Relaxed surfaces of Si37C35 (P3m1)

Miller indices refer to the conventional cell with roughly a = 9.3 Å, c = 10.2 Å. A slab's termination, or an adsorbate's site, needn't be the most stable one. Unless it was free, the lattice is the bulk crystal's, which may come from another functional.

A (10-10) slab (70 C and 74 Si atoms), relaxed in r2SCAN with the first 48 atoms held:
144
Lattice="9.2897 0 0 0 10.1751 0 0 0 28.0336" pbc="T T F"
Si 0 0.013 12.233
C 0 1.919 12.233
C 3.075 1.908 12.192
C 6.215 1.908 12.192
Si 0 5.087 12.233
Si 3.083 5.107 12.219
Si 6.207 5.107 12.219
C 0 7.005 12.233
C 3.08 6.999 12.225
C 6.21 6.999 12.225
Si 3.103 10.168 12.23
Si 6.187 10.168 12.23
Si 4.645 2.638 12.908
Si 1.55 2.545 13.128
Si 7.74 2.545 13.128
C 1.551 4.457 13.129
C 4.645 4.519 13.083
C 7.739 4.457 13.129
Si 1.544 7.641 13.125
Si 4.645 7.583 13.102
Si 7.745 7.641 13.125
C 4.645 9.465 13.087
C 1.548 9.553 13.127
C 7.741 9.553 13.127
C 1.502 1.908 14.917
Si 4.645 1.887 14.915
C 7.788 1.908 14.917
Si 1.529 5.107 14.91
Si 4.645 5.067 14.915
Si 7.76 5.107 14.91
C 1.533 6.999 14.905
C 4.645 6.982 14.915
C 7.757 6.999 14.905
Si 4.645 9.894 14.915
Si 1.549 10.168 14.922
Si 7.741 10.168 14.922
Si 0 2.538 15.804
C 0 4.453 15.809
C 3.059 4.519 15.831
C 6.231 4.519 15.831
Si 0 7.637 15.81
Si 3.075 7.583 15.822
Si 6.215 7.583 15.822
C 0 9.541 15.811
C 3.062 9.465 15.829
C 6.228 9.465 15.829
Si 2.907 2.638 15.918
Si 6.383 2.638 15.918
Si 0 2.056 6.04
Si 0 0.073 7.043
C 3.141 1.811 7.033
C 6.149 1.811 7.033
C 0 6.911 7.024
C 3.096 6.93 7.022
C 6.194 6.93 7.022
Si 0 5.181 7.134
Si 3.103 0.09 7.154
Si 6.186 0.09 7.154
Si 3.099 5.206 7.164
Si 6.191 5.206 7.164
Si 1.597 2.497 7.671
Si 4.645 2.485 7.744
Si 7.693 2.497 7.671
Si 1.544 7.573 7.733
Si 4.645 7.572 7.736
Si 7.746 7.573 7.733
C 1.556 4.403 7.765
C 4.645 4.391 7.756
C 7.733 4.403 7.765
C 1.535 9.482 7.758
C 4.645 9.464 7.766
C 7.755 9.482 7.758
C 1.52 1.905 9.521
C 7.77 1.905 9.521
Si 1.54 0.007 9.577
Si 4.645 0.015 9.586
Si 7.75 0.007 9.577
C 4.645 1.914 9.584
Si 1.547 5.11 9.586
Si 4.645 5.101 9.592
Si 7.742 5.11 9.586
C 1.545 7.005 9.582
C 4.645 6.998 9.587
C 7.744 7.005 9.582
Si 0 2.535 10.432
Si 3.068 2.527 10.411
Si 6.222 2.527 10.411
C 0 4.45 10.445
C 3.09 4.444 10.441
C 6.2 4.444 10.441
Si 3.093 7.626 10.446
Si 6.196 7.626 10.446
C 3.093 9.539 10.441
C 6.197 9.539 10.441
Si 0 7.625 10.453
C 0 9.539 10.452
C 0 1.905 17.612
Si 0 5.074 17.601
Si 3.087 5.091 17.622
Si 6.203 5.091 17.622
C 0 6.99 17.598
C 3.094 6.989 17.62
C 6.196 6.989 17.62
Si 0 10.164 17.601
Si 3.087 10.157 17.598
Si 6.202 10.157 17.598
C 3.056 1.905 17.661
C 6.234 1.905 17.661
Si 1.527 2.556 18.513
Si 4.645 2.559 18.461
Si 7.763 2.556 18.513
C 1.541 4.455 18.485
C 4.645 4.454 18.465
C 7.749 4.455 18.485
Si 1.544 7.649 18.467
Si 7.746 7.649 18.467
Si 4.645 7.653 18.463
C 1.543 9.544 18.478
C 7.746 9.544 18.478
C 4.645 9.552 18.465
C 1.537 1.841 20.343
C 4.645 1.843 20.302
C 7.753 1.841 20.343
Si 1.544 5.029 20.334
Si 4.645 5.026 20.32
Si 7.746 5.029 20.334
C 1.547 6.929 20.301
C 4.645 6.929 20.295
C 7.743 6.929 20.301
Si 1.545 10.113 20.335
Si 4.645 10.117 20.32
Si 7.745 10.113 20.335
Si 3.098 2.649 20.901
Si 6.192 2.649 20.901
Si 0 2.653 20.948
Si 0 7.732 20.899
Si 3.097 7.735 20.891
Si 6.193 7.735 20.891
C 3.098 4.374 21.029
C 6.192 4.374 21.029
C 0 9.454 21.041
C 3.098 9.458 21.027
C 6.191 9.458 21.027
C 0 4.381 21.054
